Relaxed crystal structures

TbCuSi (P63/mmc), relaxed in r2SCAN:
{"group": "P6_3/mmc", "cell": {"a": 4.111, "c": 7.652}, "sites": [["Tb", "2a", 0, 0, 0], ["Cu", "2c", "1/3", "2/3", 0.25], ["Si", "2d", "1/3", "2/3", 0.75]]}

ThCuAl (P63/mmc), relaxed in r2SCAN:
{"group": "P6_3/mmc", "cell": {"a": 4.385, "c": 7.809}, "sites": [["Th", "2a", 0, 0, 0], ["Cu", "2c", "1/3", "2/3", 0.25], ["Al", "2d", "1/3", "2/3", 0.75]]}

ThCuBe (P63/mmc), relaxed in r2SCAN:
{"group": "P6_3/mmc", "cell": {"a": 4.239, "c": 7.15}, "sites": [["Th", "2a", 0, 0, 0], ["Cu", "2c", "1/3", "2/3", 0.25], ["Be", "2d", "1/3", "2/3", 0.75]]}
